Relaxed structures from a DFT study of N on Si's site next to Sb on Si's site in Si (Fd-3m)

They can include metastable forms, forms that only their symmetry keeps from distorting, and reference structures, such as a clean host or a free molecule. Many lattices were held, and may come from another functional. Learned potentials proposed many of the starting structures, and made any amorphous part.

A supercell with the defect (1 N, 1 Sb and 62 Si atoms), relaxed in r2SCAN:
64
Lattice="10.8884 0 0 0 0 10.8885 0 -10.8885 0" pbc="T T T"
Si 5.756 -10.303 0.581
Si 3.523 -1.68 0.56
Si 0.634 -10.186 0.713
Si 8.784 -7.522 0.671
Si 3.37 -7.446 0.714
Si 6.12 -4.755 0.683
Si 0.727 -4.692 0.662
Si 8.83 -2.048 0.678
Si 4.778 -3.261 1.933
Si 7.353 -0.682 1.933
Si 7.466 -6.13 2.041
Si 10.213 -3.383 2.034
Si 4.708 -8.834 2.061
Si 10.163 -8.829 2.058
Si 2.027 -6.072 2.056
Si 2.03 -0.639 2.052
Si 3.369 -10.186 3.448
Si 8.779 -10.224 3.355
Si 0.673 -7.475 3.41
Si 6.122 -7.509 3.393
Si 8.858 -4.775 3.379
Si 3.42 -4.692 3.356
Si 0.694 -2.035 3.387
Si 6.123 -2.034 3.407
Si 4.76 -6.145 4.73
Si 7.502 -3.411 4.732
Si 10.233 -0.668 4.736
Si 7.467 -8.863 4.761
Si 2.025 -8.829 4.808
Si 10.205 -6.124 4.766
Si 2.047 -3.383 4.757
Si 4.757 -0.676 4.775
Si 6.117 -10.213 6.146
Si 8.862 -7.524 6.112
Si 0.706 -4.777 6.114
Si 6.167 -4.829 6.061
Si 3.406 -2.051 6.141
Si 8.9 -2.066 6.074
Si 0.729 -10.227 6.189
Si 3.415 -7.524 6.187
Si 4.746 -3.536 7.366
Si 7.586 -0.663 7.388
Si 10.214 -8.864 7.504
Si 7.504 -6.165 7.469
Si 2.044 -6.132 7.506
Si 10.241 -3.412 7.47
Si 4.756 -8.939 7.611
Si 2.151 -0.683 7.617
Si 8.909 -4.828 8.806
Si 0.675 -2.033 8.848
Si 8.825 -10.21 8.855
Si 0.692 -7.509 8.851
Si 6.12 -7.484 8.851
Si 3.4 -4.754 8.851
Sb 6.038 -2.006 8.933
Si 3.502 -10.303 9.215
Si 7.36 -8.936 10.217
Si 4.756 -6.118 10.215
Si 10.241 -6.145 10.212
Si 7.605 -3.534 10.226
Si 2.15 -3.259 10.193
Si 10.195 -0.674 10.214
Si 2.023 -8.834 10.264
N 4.316 -0.199 10.655

A supercell with the defect (1 N, 1 Sb and 62 Si atoms), relaxed in HSE06:
64
Lattice="10.8884 0 0 0 0 10.8885 0 -10.8885 0" pbc="T T T"
Si 5.753 -10.305 0.578
Si 3.527 -1.676 0.556
Si 0.634 -10.185 0.714
Si 8.783 -7.522 0.67
Si 3.369 -7.445 0.714
Si 6.12 -4.754 0.682
Si 0.727 -4.691 0.661
Si 8.828 -2.047 0.677
Si 4.778 -3.259 1.931
Si 7.351 -0.683 1.932
Si 7.465 -6.13 2.04
Si 10.213 -3.382 2.034
Si 4.707 -8.834 2.059
Si 10.162 -8.828 2.059
Si 2.026 -6.071 2.056
Si 2.031 -0.638 2.051
Si 3.368 -10.185 3.448
Si 8.778 -10.225 3.355
Si 0.672 -7.475 3.411
Si 6.121 -7.51 3.392
Si 8.858 -4.775 3.378
Si 3.421 -4.691 3.356
Si 0.695 -2.035 3.386
Si 6.122 -2.034 3.408
Si 4.759 -6.145 4.729
Si 7.502 -3.411 4.732
Si 10.233 -0.668 4.736
Si 7.467 -8.863 4.761
Si 2.025 -8.828 4.809
Si 10.205 -6.123 4.766
Si 2.047 -3.382 4.757
Si 4.756 -0.675 4.775
Si 6.116 -10.215 6.147
Si 8.861 -7.524 6.112
Si 0.706 -4.777 6.114
Si 6.167 -4.83 6.061
Si 3.406 -2.05 6.142
Si 8.9 -2.067 6.074
Si 0.729 -10.228 6.191
Si 3.416 -7.524 6.189
Si 4.748 -3.534 7.367
Si 7.584 -0.667 7.39
Si 10.213 -8.864 7.505
Si 7.504 -6.164 7.468
Si 2.045 -6.132 7.506
Si 10.242 -3.412 7.47
Si 4.757 -8.939 7.612
Si 2.152 -0.683 7.619
Si 8.91 -4.829 8.806
Si 0.675 -2.033 8.849
Si 8.824 -10.211 8.856
Si 0.692 -7.51 8.852
Si 6.119 -7.484 8.852
Si 3.401 -4.754 8.851
Sb 6.037 -2.008 8.933
Si 3.506 -10.306 9.218
Si 7.359 -8.937 10.217
Si 4.756 -6.117 10.215
Si 10.242 -6.146 10.213
Si 7.603 -3.532 10.224
Si 2.151 -3.258 10.193
Si 10.196 -0.674 10.214
Si 2.025 -8.835 10.265
N 4.322 -0.204 10.65

A supercell with the defect (1 N, 1 Sb and 62 Si atoms), relaxed in PBEsol:
64
Lattice="10.8884 0 0 0 0 10.8885 0 -10.8885 0" pbc="T T T"
Si 3.534 -1.681 0.549
Si 5.761 -10.301 0.582
Si 0.633 -10.187 0.714
Si 8.783 -7.52 0.67
Si 3.37 -7.447 0.714
Si 6.119 -4.755 0.684
Si 0.733 -4.686 0.656
Si 8.83 -2.052 0.675
Si 4.78 -3.254 1.925
Si 7.353 -0.682 1.924
Si 7.464 -6.132 2.042
Si 10.215 -3.384 2.032
Si 2.033 -0.643 2.048
Si 4.708 -8.836 2.063
Si 10.162 -8.827 2.06
Si 2.027 -6.069 2.055
Si 3.366 -10.186 3.449
Si 8.777 -10.228 3.35
Si 0.673 -7.473 3.408
Si 6.123 -7.511 3.398
Si 8.859 -4.776 3.376
Si 3.424 -4.686 3.351
Si 0.692 -2.034 3.388
Si 6.124 -2.03 3.407
Si 4.757 -6.141 4.729
Si 7.504 -3.41 4.729
Si 10.231 -0.663 4.738
Si 7.467 -8.871 4.763
Si 2.023 -8.826 4.809
Si 10.205 -6.124 4.767
Si 2.048 -3.383 4.755
Si 4.756 -0.674 4.776
Si 8.866 -7.533 6.109
Si 0.709 -4.778 6.112
Si 6.175 -4.831 6.059
Si 3.408 -2.054 6.141
Si 8.897 -2.066 6.077
Si 0.733 -10.23 6.192
Si 6.114 -10.216 6.152
Si 3.416 -7.522 6.188
Si 4.749 -3.54 7.366
Si 7.573 -0.673 7.401
Si 10.214 -8.871 7.506
Si 7.507 -6.172 7.465
Si 2.043 -6.134 7.507
Si 10.245 -3.412 7.468
Si 4.75 -8.939 7.611
Si 2.16 -0.68 7.617
Si 8.912 -4.83 8.798
Si 0.676 -2.028 8.846
Si 8.819 -10.211 8.858
Si 0.689 -7.511 8.851
Si 6.119 -7.484 8.852
Si 3.398 -4.754 8.851
Sb 6.002 -1.997 8.968
Si 3.503 -10.301 9.212
Si 7.359 -8.936 10.223
Si 4.754 -6.117 10.216
Si 10.242 -6.141 10.215
Si 7.604 -3.538 10.223
Si 2.158 -3.251 10.19
Si 10.193 -0.673 10.214
Si 2.022 -8.836 10.266
N 4.322 -0.192 10.651

A supercell with the defect (1 N, 1 Sb and 62 Si atoms), relaxed in RPBE:
64
Lattice="10.8884 0 0 0 0 10.8885 0 -10.8885 0" pbc="T T T"
Si 5.769 -10.296 0.585
Si 3.526 -1.69 0.556
Si 0.634 -10.187 0.713
Si 8.785 -7.52 0.67
Si 3.371 -7.447 0.714
Si 6.121 -4.757 0.683
Si 0.731 -4.689 0.657
Si 8.832 -2.049 0.676
Si 4.779 -3.261 1.929
Si 7.357 -0.68 1.929
Si 7.466 -6.132 2.042
Si 10.215 -3.384 2.033
Si 4.71 -8.833 2.064
Si 10.163 -8.828 2.059
Si 2.027 -6.071 2.055
Si 2.031 -0.643 2.051
Si 3.369 -10.187 3.448
Si 8.779 -10.227 3.353
Si 0.674 -7.475 3.408
Si 6.124 -7.508 3.397
Si 8.86 -4.776 3.377
Si 3.424 -4.69 3.353
Si 0.692 -2.035 3.389
Si 6.124 -2.032 3.406
Si 4.756 -6.143 4.73
Si 7.503 -3.41 4.729
Si 10.23 -0.664 4.739
Si 7.467 -8.867 4.763
Si 2.024 -8.829 4.808
Si 10.206 -6.124 4.767
Si 2.048 -3.383 4.755
Si 4.757 -0.676 4.775
Si 6.115 -10.214 6.149
Si 8.864 -7.528 6.11
Si 0.708 -4.778 6.113
Si 6.171 -4.83 6.059
Si 3.407 -2.052 6.14
Si 8.896 -2.066 6.077
Si 0.73 -10.229 6.19
Si 3.416 -7.523 6.186
Si 4.747 -3.538 7.365
Si 7.576 -0.669 7.398
Si 10.213 -8.868 7.506
Si 7.505 -6.168 7.467
Si 2.043 -6.134 7.506
Si 10.244 -3.412 7.469
Si 4.751 -8.938 7.608
Si 2.154 -0.68 7.613
Si 8.911 -4.829 8.801
Si 0.677 -2.03 8.846
Si 8.822 -10.211 8.857
Si 0.688 -7.509 8.851
Si 6.119 -7.485 8.851
Si 3.399 -4.756 8.85
Sb 6.006 -1.994 8.965
Si 3.498 -10.297 9.203
Si 7.363 -8.935 10.221
Si 4.756 -6.119 10.215
Si 10.241 -6.142 10.215
Si 7.605 -3.536 10.225
Si 2.153 -3.259 10.191
Si 10.195 -0.674 10.213
Si 2.021 -8.833 10.264
N 4.32 -0.194 10.652
